Relaxed structures: Im-3m Na(110) on I4/mmm La2BiO2(103)

12 cells of Na(110) on 4 of La2BiO2(103), with [1-1-1] along [33-1]; the film is strained by +2.6% and −0.7% in the plane and −0.2% along its normal. The learned potential PET-MAD placed the film on the substrate, for up to three pairs of terminations. DFT then relaxed up to 6 Å on each side of the interface, with the rest of the substrate held and the rest of the film rigid, and the same atoms of each slab alone.

The interface (Bi16La32Na48O32), relaxed in r2SCAN+rVV10:
128
Lattice="-6.0867 9.325 0 -10.1445 -9.325 0 0 0 35.84" pbc="T T F"
O -10.149 -5.553 6.981
O -6.091 -5.553 6.981
O -8.12 3.772 6.981
O -4.062 3.772 6.981
La -12.179 -4.614 7.636
La -8.122 -4.614 7.636
La -10.15 4.711 7.636
La -6.093 4.711 7.636
La -10.151 -7.719 7.858
La -12.18 1.606 7.858
La -8.122 1.606 7.858
La -4.064 1.605 7.858
Bi -14.21 -1.653 8.055
Bi -10.152 -1.653 8.055
Bi -6.095 -1.653 8.055
Bi -2.037 -1.653 8.055
O -8.12 -6.809 8.516
O -10.149 2.516 8.516
O -6.091 2.516 8.516
O -2.034 2.516 8.516
O -10.147 -7.931 10.13
O -12.176 1.395 10.13
O -8.118 1.395 10.13
O -4.06 1.395 10.13
Bi -10.15 -3.839 10.62
Bi -6.093 -3.839 10.62
Bi -8.121 5.486 10.62
Bi -4.064 5.486 10.62
La -12.178 -0.884 10.896
La -8.12 -0.884 10.896
La -4.062 -0.884 10.896
La -6.091 8.441 10.896
La -8.121 -7.027 10.956
La -10.15 2.298 10.956
La -6.092 2.298 10.956
La -2.034 2.298 10.956
O -14.204 0.076 11.668
O -10.146 0.076 11.668
O -6.089 0.076 11.668
O -2.031 0.076 11.668
O -12.175 -1.34 13.208
O -8.115 -1.332 13.214
O -4.062 -1.32 13.218
O -6.09 7.998 13.213
La -12.175 -3.658 13.767
La -8.112 -3.648 13.783
La -4.065 -3.619 13.821
Bi -4.085 2.689 13.844
La -6.093 5.697 13.802
Bi -10.133 -6.656 13.852
Bi -12.144 2.669 13.883
Bi -8.142 2.685 13.881
La -14.204 -0.411 14.011
La -10.15 -0.424 14.018
La -6.091 -0.391 14.011
La -2.031 -0.382 14.009
O -10.145 -2.771 14.622
O -14.193 -2.744 14.637
O -6.1 -2.718 14.659
O -8.121 6.623 14.665
O -12.178 -4.208 16.112
O -8.106 -4.177 16.134
O -10.152 5.236 16.182
O -6.092 5.208 16.154
La -8.088 -6.444 16.742
La -6.113 2.948 16.74
La -2.044 2.853 16.695
La -10.142 2.969 16.799
La -10.152 -3.373 16.875
La -6.114 -3.25 16.912
La -4.035 6.023 16.888
La -8.113 6.128 16.917
Bi -15.943 -0.281 17.276
Bi -4.271 -0.217 17.286
Bi -11.852 -0.314 17.375
Bi -8.539 -0.285 17.376
O -10.145 -5.645 17.597
O -4.063 3.741 17.595
O -6.091 -5.533 17.667
O -8.115 3.838 17.658
Na -1.936 0.197 19.488
Na -6.34 0.48 19.681
Na -14.013 0.275 19.789
Na -4.022 3.4 19.843
Na -10.135 -5.916 19.866
Na -8.149 3.881 19.942
Na -6.141 -5.512 19.965
Na -10.235 0.585 20.072
Na -4.208 -2.124 20.164
Na -5.943 6.894 20.198
Na -12.074 -2.574 20.288
Na -8.269 -2.3 20.254
Na -10.532 -8.244 22.815
Na -3.959 0.553 22.827
Na -12.536 -5.085 22.9
Na -9.07 -4.331 22.925
Na -13.11 1.902 22.916
Na -6.029 3.607 22.857
Na -5.643 -3.388 22.984
Na -7.491 -0.168 23.027
Na -9.662 2.841 22.951
Na -8.089 6.69 22.954
Na -14.45 -1.906 23.105
Na -10.928 -1.097 23.155
Na -9.797 -6.152 25.893
Na -6.246 -5.375 25.893
Na -11.826 -3.044 25.893
Na -8.275 -2.267 25.893
Na -4.725 -1.49 25.893
Na -1.174 -0.713 25.893
Na -13.855 0.064 25.893
Na -10.304 0.841 25.893
Na -6.753 1.618 25.893
Na -3.203 2.396 25.893
Na -8.782 4.727 25.893
Na -5.232 5.504 25.893
Na -10.557 -8.091 28.841
Na -12.586 -4.983 28.841
Na -9.036 -4.206 28.841
Na -5.485 -3.428 28.841
Na -14.615 -1.874 28.841
Na -11.065 -1.097 28.841
Na -7.514 -0.32 28.841
Na -3.963 0.457 28.841
Na -13.094 2.011 28.841
Na -9.543 2.788 28.841
Na -5.992 3.565 28.841
Na -8.021 6.674 28.841

The strained slab of Im-3m Na(110) alone (Na48), relaxed in r2SCAN+rVV10:
48
Lattice="-6.0867 9.325 0 -10.1445 -9.325 0 0 0 22.4" pbc="T T F"
Na -9.795 -6.149 6.808
Na -6.246 -5.378 6.8
Na -11.822 -3.041 6.802
Na -8.27 -2.273 6.799
Na -4.727 -1.487 6.803
Na -1.17 -0.706 6.806
Na -13.856 0.072 6.807
Na -10.302 0.839 6.8
Na -6.754 1.62 6.796
Na -3.201 2.398 6.81
Na -8.78 4.728 6.8
Na -5.227 5.505 6.808
Na -10.562 -8.09 9.71
Na -12.595 -4.979 9.705
Na -9.038 -4.205 9.707
Na -5.481 -3.44 9.706
Na -14.619 -1.874 9.708
Na -11.073 -1.099 9.709
Na -7.514 -0.326 9.701
Na -3.965 0.451 9.709
Na -13.101 2.013 9.708
Na -9.548 2.779 9.704
Na -5.998 3.553 9.706
Na -8.015 6.663 9.707
Na -9.796 -6.154 12.656
Na -6.245 -5.377 12.656
Na -11.825 -3.046 12.656
Na -8.274 -2.269 12.656
Na -4.724 -1.492 12.656
Na -1.173 -0.715 12.656
Na -13.854 0.062 12.656
Na -10.303 0.839 12.656
Na -6.753 1.616 12.656
Na -3.202 2.393 12.656
Na -8.781 4.725 12.656
Na -5.231 5.502 12.656
Na -10.556 -8.093 15.604
Na -12.585 -4.985 15.604
Na -9.035 -4.208 15.604
Na -5.484 -3.431 15.604
Na -14.614 -1.876 15.604
Na -11.064 -1.099 15.604
Na -7.513 -0.322 15.604
Na -3.963 0.455 15.604
Na -13.093 2.009 15.604
Na -9.542 2.786 15.604
Na -5.992 3.563 15.604
Na -8.02 6.671 15.604
